Relaxed structures: P-3m1 SiTe2(01-11) on Pmc21 AlGaN2(100) [wurtzite (11-20)]

3 cells of SiTe2(01-11) on 3 of AlGaN2(100), with [1-213] along [01-1]; the film is strained by +1.6% and −4.5% in the plane and +0.8% along its normal. The learned potential PET-MAD placed the film on the substrate, for up to three pairs of terminations. DFT then relaxed up to 6 Å on each side of the interface, with the rest of the substrate held and the rest of the film rigid, and the same atoms of each slab alone.

The interface (36 Al, 36 Ga, 72 N, 12 Si and 24 Te atoms), relaxed in r2SCAN+rVV10:
180
Lattice="5.0877 5.4351 0 -10.1755 5.4351 0 0 0 43.2" pbc="T T F"
N -1.853 1.844 6.529
N -4.398 3.591 6.529
N 0.689 3.591 6.529
N -6.941 7.279 6.529
N -1.854 7.279 6.529
N -4.398 9.027 6.529
Al -0.094 1.993 6.741
Al -2.639 3.441 6.744
Al 2.449 3.441 6.744
Al -5.182 7.428 6.741
Al -0.094 7.428 6.741
Al -2.639 8.876 6.744
Ga -5.078 4.534 8.046
Ga 0.01 4.534 8.046
Ga -7.622 6.335 8.045
Ga -2.534 6.335 8.045
Ga 2.554 6.335 8.045
Ga -5.078 9.969 8.046
N 0.597 0.937 8.097
N -7.035 4.497 8.099
N -1.947 4.497 8.099
N 3.14 4.497 8.099
N -4.49 6.372 8.097
N 0.597 6.372 8.097
N -1.893 1.841 9.663
Al 0.003 1.819 9.688
N -4.438 3.593 9.663
Al -2.542 3.615 9.688
N 0.65 3.593 9.663
Al 2.546 3.615 9.688
N -6.981 7.277 9.663
Al -5.085 7.254 9.688
N -1.893 7.277 9.663
Al 0.003 7.254 9.688
N -4.438 9.028 9.663
Al -2.542 9.05 9.688
N 0.588 0.94 11.241
N -7.043 4.494 11.241
Ga -5.084 4.521 11.237
N -1.956 4.494 11.241
Ga 0.004 4.521 11.237
N 3.132 4.494 11.241
Ga -7.629 6.348 11.237
Ga -2.541 6.348 11.237
Ga 2.547 6.348 11.237
N -4.5 6.375 11.241
N 0.588 6.375 11.241
Ga -5.084 9.956 11.237
Al 0 1.816 12.806
N -1.889 1.854 12.806
N -4.433 3.581 12.806
Al -2.544 3.619 12.806
N 0.655 3.581 12.806
Al 2.544 3.619 12.806
N -6.977 7.289 12.806
Al -5.088 7.251 12.806
N -1.889 7.289 12.806
Al 0 7.251 12.806
N -4.433 9.017 12.806
Al -2.544 9.054 12.806
N 0.58 0.944 14.377
N -7.051 4.491 14.377
Ga -5.09 4.52 14.377
N -1.963 4.491 14.377
Ga -0.002 4.52 14.377
N 3.124 4.491 14.377
Ga -7.634 6.35 14.377
N -4.507 6.379 14.377
Ga -2.546 6.35 14.377
N 0.58 6.379 14.377
Ga 2.542 6.35 14.377
Ga -5.09 9.955 14.377
Al 0 1.816 15.947
N -1.889 1.854 15.947
N -4.433 3.581 15.947
Al -2.544 3.619 15.947
N 0.655 3.581 15.947
Al 2.544 3.619 15.947
N -6.977 7.289 15.947
Al -5.088 7.251 15.947
N -1.889 7.289 15.947
Al 0 7.251 15.947
N -4.433 9.017 15.947
Al -2.544 9.054 15.947
N 0.58 0.944 17.518
N -7.051 4.491 17.518
Ga -5.09 4.52 17.518
N -1.963 4.491 17.518
Ga -0.002 4.52 17.518
N 3.124 4.491 17.518
Ga -7.634 6.35 17.518
N -4.507 6.379 17.518
Ga -2.546 6.35 17.518
N 0.58 6.379 17.518
Ga 2.542 6.35 17.518
Ga -5.09 9.955 17.518
Al 0.006 1.808 19.104
N -1.883 1.854 19.098
N -4.427 3.588 19.087
Al -2.537 3.622 19.105
N 0.647 3.579 19.093
Al 2.539 3.62 19.08
N -6.988 7.286 19.091
Al -5.095 7.254 19.087
N -1.891 7.281 19.085
Al 0.001 7.258 19.074
N -4.439 9.021 19.09
Al -2.548 9.048 19.077
N -7.047 4.487 20.624
Ga 0.002 4.53 20.65
N 3.123 4.502 20.628
N -4.512 6.383 20.645
N 0.593 6.376 20.62
N 0.583 0.936 20.704
Ga -5.09 4.531 20.651
N -1.956 4.495 20.705
Ga -7.624 6.337 20.66
Ga -2.562 6.348 20.653
Ga 2.548 6.357 20.665
Ga -5.1 9.944 20.663
N -4.42 3.58 22.216
N 0.668 3.566 22.224
Al 2.572 3.623 22.215
N -6.95 7.306 22.22
N -1.882 7.29 22.203
Al 0 7.27 22.173
N -4.423 8.995 22.233
Al -2.542 9.062 22.213
Al -0.014 1.831 22.262
N -1.881 1.887 22.269
Al -2.56 3.626 22.281
Al -5.049 7.211 22.277
N 0.605 6.372 23.646
Ga -5.184 4.538 23.732
N 3.168 4.521 23.677
N -7.066 4.561 23.669
Ga 0.101 4.596 23.714
Ga 2.48 6.244 23.712
Ga -7.589 6.322 23.715
Ga -5.153 9.911 23.744
N -4.408 6.271 23.756
Ga -2.55 6.441 23.806
N 0.592 0.982 23.868
N -1.907 4.49 23.929
Te -0.604 7.768 25.477
Si 0.437 1.274 25.591
Si -1.907 4 25.608
Te 0.58 3.955 26.239
Te -2.135 1.52 26.255
Te -7.183 6.754 26.337
Te -4.702 9.334 26.271
Si -7.265 4.17 26.514
Te -3.502 5.428 26.965
Te -6.668 3.993 29.021
Te -0.047 0.367 29.356
Si -2.974 4.921 29.392
Te -0.497 5.085 29.897
Te 2.631 2.935 30.091
Te -3.384 2.581 30.264
Si -7.818 5.817 30.276
Si 0.073 2.648 30.396
Te -4.176 6.854 30.385
Te -0.304 1.996 32.836
Te -3.696 3.808 32.836
Te -7.088 5.62 32.836
Si 2.267 2.737 33.096
Si -1.125 4.548 33.096
Si -4.516 6.36 33.096
Te 1.509 5.381 33.295
Te -1.883 7.193 33.295
Te -5.275 9.004 33.295
Te 2.029 2.327 35.775
Te -1.363 4.139 35.775
Si 1.296 5.022 35.81
Te -4.754 5.95 35.775
Si -2.096 6.834 35.81
Si -5.488 8.646 35.81
Te 3.713 5.454 36.707
Te 0.321 7.266 36.707
Te -3.071 9.077 36.707

The strained slab of P-3m1 SiTe2(01-11) alone (12 Si and 24 Te atoms), relaxed in r2SCAN+rVV10:
36
Lattice="5.0877 5.4351 0 -10.1755 5.4351 0 0 0 25.6" pbc="T T F"
Te -5.903 4.131 6.726
Te -1.748 2.682 6.917
Te -4.706 9.941 7.62
Si -3.909 3.331 8.209
Te -7.969 7.768 8.277
Si -7.496 5.263 8.398
Si -0.157 1.413 8.476
Te -3.493 5.593 9.229
Te 0.423 6.897 9.601
Te -7.245 4.396 10.801
Te -0.909 0.889 10.866
Si -3.188 4.818 11.565
Te 2.499 3.103 12.226
Te -4.157 2.635 12.326
Te -0.776 4.974 12.378
Si 0.021 2.536 12.494
Si -6.713 6.191 12.479
Te -4.229 6.929 12.557
Te -0.279 1.949 14.993
Te -3.671 3.761 14.993
Te -7.063 5.572 14.993
Si 2.293 2.689 15.253
Si -1.099 4.501 15.253
Si -4.491 6.312 15.253
Te 1.534 5.333 15.452
Te -1.858 7.145 15.452
Te -5.25 8.957 15.452
Te 2.055 2.28 17.932
Te -1.337 4.091 17.932
Te -4.729 5.903 17.932
Si 1.322 4.975 17.967
Si -2.07 6.787 17.967
Si -5.462 8.598 17.967
Te 3.739 5.406 18.864
Te 0.347 7.218 18.864
Te -3.045 9.03 18.864

The interface (36 Al, 36 Ga, 72 N, 12 Si and 24 Te atoms), relaxed in r2SCAN+rVV10:
180
Lattice="5.0877 5.4351 0 -10.1755 5.4351 0 0 0 43.2" pbc="T T F"
N 0.616 0.947 6.655
N -7.017 4.485 6.655
N -1.93 4.485 6.655
N 3.158 4.485 6.655
N -4.472 6.382 6.655
N 0.616 6.382 6.655
Ga -5.208 4.695 6.835
Ga -0.12 4.695 6.835
Ga -7.752 6.171 6.835
Ga -2.664 6.171 6.835
Ga 2.424 6.171 6.835
Ga -5.208 10.13 6.835
N -1.884 1.845 8.188
Al 0.004 1.836 8.163
N -4.431 3.588 8.188
Al -2.543 3.597 8.162
N 0.656 3.588 8.188
Al 2.545 3.597 8.162
N -6.972 7.28 8.188
Al -5.084 7.271 8.163
N -1.884 7.28 8.188
Al 0.004 7.271 8.163
N -4.432 9.024 8.188
Al -2.543 9.032 8.162
N 0.579 0.953 9.765
N -7.054 4.481 9.764
Ga -5.092 4.528 9.788
N -1.966 4.481 9.764
Ga -0.004 4.528 9.788
N 3.122 4.481 9.764
Ga -7.635 6.341 9.788
Ga -2.547 6.341 9.788
Ga 2.541 6.341 9.788
N -4.509 6.388 9.765
N 0.579 6.388 9.765
Ga -5.092 9.963 9.788
N -1.894 1.85 11.338
Al -0.002 1.818 11.339
N -4.438 3.585 11.338
Al -2.546 3.617 11.339
N 0.649 3.585 11.338
Al 2.541 3.617 11.339
N -6.981 7.285 11.338
Al -5.09 7.253 11.339
N -1.894 7.285 11.338
Al -0.002 7.253 11.339
N -4.438 9.02 11.338
Al -2.546 9.052 11.339
N 0.58 0.944 12.907
N -7.051 4.491 12.907
Ga -5.09 4.52 12.907
N -1.963 4.491 12.907
Ga -0.002 4.52 12.907
N 3.124 4.491 12.907
Ga -7.634 6.35 12.907
N -4.507 6.379 12.907
Ga -2.546 6.35 12.907
N 0.58 6.379 12.907
Ga 2.542 6.35 12.907
Ga -5.09 9.955 12.907
Al 0 1.816 14.478
N -1.889 1.854 14.478
N -4.433 3.581 14.478
Al -2.544 3.619 14.478
N 0.655 3.581 14.478
Al 2.544 3.619 14.478
N -6.977 7.289 14.478
Al -5.088 7.251 14.478
N -1.889 7.289 14.478
Al 0 7.251 14.478
N -4.433 9.017 14.478
Al -2.544 9.054 14.478
N 0.58 0.944 16.049
N -7.051 4.491 16.049
Ga -5.09 4.52 16.049
N -1.963 4.491 16.049
Ga -0.002 4.52 16.049
N 3.124 4.491 16.049
Ga -7.634 6.35 16.049
N -4.507 6.379 16.049
Ga -2.546 6.35 16.049
N 0.58 6.379 16.049
Ga 2.542 6.35 16.049
Ga -5.09 9.955 16.049
Al 0 1.816 17.619
N -1.889 1.854 17.619
N -4.433 3.581 17.619
Al -2.544 3.619 17.619
N 0.655 3.581 17.619
Al 2.544 3.619 17.619
N -6.977 7.289 17.619
Al -5.088 7.251 17.619
N -1.889 7.289 17.619
Al 0 7.251 17.619
N -4.433 9.017 17.619
Al -2.544 9.054 17.619
N 0.585 0.936 19.191
N -7.046 4.493 19.18
Ga -5.086 4.523 19.186
N -1.956 4.505 19.188
Ga 0 4.517 19.193
N 3.125 4.494 19.18
Ga -7.633 6.348 19.188
Ga 2.537 6.349 19.177
N -4.497 6.382 19.193
Ga -2.539 6.357 19.203
N 0.576 6.373 19.189
Ga -5.093 9.953 19.193
N -1.89 1.858 20.712
N -4.428 3.584 20.735
Al 2.554 3.612 20.748
N -6.976 7.278 20.741
Al -0.005 1.809 20.76
Al -2.542 3.621 20.751
N 0.655 3.573 20.772
Al -5.09 7.25 20.762
N -1.89 7.303 20.8
Al 0.005 7.255 20.764
N -4.436 9.026 20.781
Al -2.545 9.071 20.75
N -7.025 4.522 22.292
Ga -5.072 4.489 22.342
N -1.972 4.531 22.337
Ga -0.024 4.507 22.328
N 3.145 4.53 22.286
N 0.57 6.332 22.31
N -4.471 6.356 22.335
Ga 2.538 6.371 22.303
N 0.593 0.96 22.362
Ga -2.538 6.346 22.361
Ga -7.626 6.391 22.375
Ga -5.077 9.986 22.352
N -1.926 1.981 23.717
Al -2.717 3.575 23.801
Al 2.604 3.622 23.832
Al -5.151 7.266 23.798
N -6.929 7.388 23.804
Al -2.365 9.064 23.839
Al -0.134 1.848 23.864
N -4.526 3.514 23.851
Al 0.128 7.184 23.933
N -4.286 8.963 23.865
N 0.685 3.602 23.964
N -1.833 7.231 24.06
Si 0.461 4.715 25.364
Si -4.505 9.389 25.568
Te 3.807 5.51 25.711
Si -2.168 6.774 25.722
Te -7.359 4.906 26.156
Te -1.96 4.351 26.28
Te -4.605 6.969 26.451
Te 1.457 3.024 27.074
Te -0.461 8.031 27.207
Te 0.615 6.374 29.322
Te 4.093 4.51 29.504
Te -2.854 8.178 29.499
Si 1.485 3.778 29.639
Si -1.948 5.727 30.04
Te -1.154 3.111 30.1
Te -4.518 4.89 30.062
Te -7.924 6.678 30.065
Si -5.339 7.528 30.078
Te 1.627 4.264 32.571
Te -1.765 6.075 32.571
Te -5.157 7.887 32.571
Si -0.945 3.524 32.831
Si -4.336 5.335 32.831
Si -7.728 7.147 32.831
Te -0.186 0.879 33.03
Te -3.578 2.691 33.03
Te -6.97 4.503 33.03
Si 0.027 1.238 35.545
Si -3.365 3.05 35.545
Te -0.707 3.933 35.51
Si -6.757 4.861 35.545
Te -4.098 5.745 35.51
Te -7.49 7.557 35.51
Te 2.698 6.242 36.442
Te -0.694 8.053 36.442
Te -4.086 9.865 36.442
